Relaxed structures: P6/mmm ThNi2(10-11) on P63mc AlN(10-10)

3 cells of ThNi2(10-11) on 4 of AlN(10-10), with [01-1-1] along [2-42-3]; the film is strained by +1.7% and −3.5% in the plane and +1.0% along its normal. The learned potential PET-MAD placed the film on the substrate, for up to three pairs of terminations. DFT then relaxed up to 6 Å on each side of the interface, with the rest of the substrate held and the rest of the film rigid, and the same atoms of each slab alone.

The interface (56 Al, 56 N, 30 Ni and 15 Th atoms), relaxed in r2SCAN+rVV10:
157
Lattice="6.2031 4.9718 0 -6.2031 4.9718 0 0 0 43.2" pbc="T T F"
N -3.103 3.088 6.844
N -0.002 3.088 6.844
N 3.1 3.088 6.844
N -0.002 8.06 6.844
Al -3.104 4.838 7.04
Al -0.003 4.838 7.04
Al 3.099 4.838 7.04
Al -0.003 9.81 7.04
Al -1.552 2.504 7.61
Al 1.55 2.504 7.61
Al -1.552 7.476 7.61
Al 1.55 7.476 7.61
N -4.655 5.576 7.673
N -1.553 5.576 7.673
N 1.548 5.576 7.673
N 4.65 5.576 7.673
N -1.552 3.065 9.483
N 1.55 3.065 9.483
Al -4.654 4.949 9.52
Al -1.552 4.949 9.52
Al 1.55 4.949 9.52
Al 4.651 4.949 9.52
N -1.552 8.037 9.483
N 1.55 8.037 9.483
N -0.002 0.586 10.37
Al -3.103 2.49 10.366
Al -0.001 2.49 10.366
Al 3.1 2.489 10.366
N -3.103 5.558 10.37
N -0.002 5.558 10.37
N 3.1 5.558 10.37
Al -0.001 7.461 10.366
N -3.102 3.066 12.164
N 0 3.066 12.164
N 3.102 3.066 12.164
Al -3.102 4.963 12.164
Al 0 4.963 12.164
Al 3.102 4.963 12.164
N 0 8.038 12.164
Al 0 9.935 12.164
Al -1.551 2.478 13.06
Al 1.551 2.478 13.06
N -4.652 5.552 13.06
N -1.551 5.552 13.06
N 1.551 5.552 13.06
N 4.652 5.552 13.06
Al -1.551 7.449 13.06
Al 1.551 7.449 13.06
N -1.551 3.066 14.85
N 1.551 3.066 14.85
Al -4.652 4.963 14.85
Al -1.551 4.963 14.85
Al 1.551 4.963 14.85
Al 4.652 4.963 14.85
N -1.551 8.038 14.85
N 1.551 8.038 14.85
N 0 0.58 15.746
Al 0 2.478 15.746
N -3.102 5.552 15.746
N 0 5.552 15.746
N 3.102 5.552 15.746
Al -3.102 7.449 15.746
Al 0 7.449 15.746
Al 3.102 7.449 15.746
N -3.102 3.066 17.536
N 0 3.066 17.536
N 3.102 3.066 17.536
Al -3.102 4.963 17.536
Al 0 4.963 17.536
Al 3.102 4.963 17.536
N 0 8.038 17.536
Al 0 9.935 17.536
Al -1.551 2.478 18.432
Al 1.551 2.478 18.432
N -4.652 5.552 18.432
N -1.551 5.552 18.432
N 1.551 5.552 18.432
N 4.652 5.552 18.432
Al -1.551 7.449 18.432
Al 1.551 7.449 18.432
N -1.552 3.069 20.225
N 1.555 3.068 20.226
Al -4.643 4.959 20.211
Al -1.55 4.964 20.235
Al 1.553 4.964 20.234
Al 4.647 4.959 20.208
N -1.55 8.031 20.228
N 1.554 8.032 20.229
N 0 0.594 21.06
Al 0.001 2.492 21.124
N -3.107 5.547 21.121
N 0.002 5.538 21.138
N 3.113 5.55 21.114
Al -3.104 7.442 21.131
Al 0.002 7.425 21.117
Al 3.11 7.446 21.134
Al -0.003 9.931 22.804
N -3.087 3.068 22.935
N 0.001 3.077 22.929
N 3.098 3.07 22.929
Al -3.136 4.963 22.924
Al 3.148 4.965 22.908
N 0.003 8.042 22.902
Al 0.006 4.968 22.966
N -4.712 5.53 23.784
N 4.712 5.525 23.798
N -1.582 5.578 23.8
N 1.599 5.572 23.792
Al -1.539 7.478 23.839
Al 1.543 7.469 23.837
Al -1.545 2.442 23.873
Al 1.556 2.448 23.856
Th 0.067 0.241 25.844
Ni 0.059 3.166 25.854
Ni -4.04 3.325 26.119
Th -1.945 5.215 26.096
Th 2.106 5.205 26.068
Ni -1.996 8.292 26.162
Ni 0.093 7.266 26.368
Ni -1.975 2.32 26.506
Ni 2.114 2.333 26.47
Ni -4.054 5.649 28.167
Ni 4.225 5.616 28.181
Ni 0.085 5.747 28.218
Th 0.091 2.852 28.649
Th -1.966 7.791 28.796
Th 2.132 7.803 28.767
Ni -6.11 5.019 29.101
Ni -1.978 4.98 29.133
Ni 2.138 4.983 29.126
Ni -1.967 3.478 30.896
Ni 2.169 3.478 30.896
Ni 0.101 8.45 30.896
Th -4.034 5.586 31.32
Th 0.102 5.586 31.32
Th 4.237 5.586 31.32
Ni 0.101 2.721 31.743
Ni -1.966 7.693 31.743
Ni 2.169 7.693 31.743
Ni 0.117 1.176 33.5
Ni -1.951 6.148 33.5
Ni 2.185 6.148 33.5
Th -1.963 3.344 33.81
Th 2.172 3.344 33.81
Th 0.105 8.316 33.81
Ni -4.017 5.502 34.482
Ni 0.118 5.502 34.482
Ni 4.253 5.502 34.482
Ni -4.035 3.763 36.069
Ni 0.101 3.763 36.069
Ni 4.236 3.763 36.069
Th 0.11 0.823 36.458
Ni -1.964 2.715 36.468
Ni 2.171 2.715 36.468
Th -1.957 5.795 36.458
Th 2.178 5.795 36.458
Ni 0.103 7.687 36.468

The strained slab of P6/mmm ThNi2(10-11) alone (30 Ni and 15 Th atoms), relaxed in r2SCAN+rVV10:
45
Lattice="6.2031 4.9718 0 -6.2031 4.9718 0 0 0 24" pbc="T T F"
Th 0.111 0.233 6.83
Ni -4.026 3.389 6.836
Ni 0.11 3.389 6.836
Th -1.957 5.204 6.83
Th 2.178 5.204 6.831
Ni -1.958 8.362 6.837
Ni -1.958 2.209 7.102
Ni 2.177 2.209 7.1
Ni 0.109 7.181 7.102
Ni -4.023 5.534 8.821
Ni 0.112 5.534 8.823
Ni 4.248 5.532 8.822
Th 0.111 2.749 9.43
Th -1.956 7.72 9.43
Th 2.179 7.721 9.43
Ni -6.09 4.885 9.81
Ni -1.956 4.885 9.81
Ni 2.18 4.885 9.81
Ni -1.956 3.367 11.594
Ni 2.179 3.367 11.594
Ni 0.111 8.339 11.594
Th -4.024 5.475 12.018
Th 0.112 5.475 12.018
Th 4.247 5.475 12.018
Ni 0.112 2.611 12.441
Ni -1.956 7.582 12.441
Ni 2.179 7.582 12.441
Ni 0.127 1.065 14.198
Ni -1.94 6.037 14.198
Ni 2.195 6.037 14.198
Th -1.953 3.233 14.508
Th 2.183 3.233 14.508
Th 0.115 8.205 14.508
Ni -4.007 5.391 15.18
Ni 0.128 5.391 15.18
Ni 4.264 5.391 15.18
Ni -4.024 3.652 16.767
Ni 0.111 3.652 16.767
Ni 4.246 3.652 16.767
Th 0.121 0.712 17.156
Ni -1.954 2.604 17.166
Ni 2.181 2.604 17.166
Th -1.947 5.684 17.156
Th 2.188 5.684 17.156
Ni 0.114 7.576 17.166
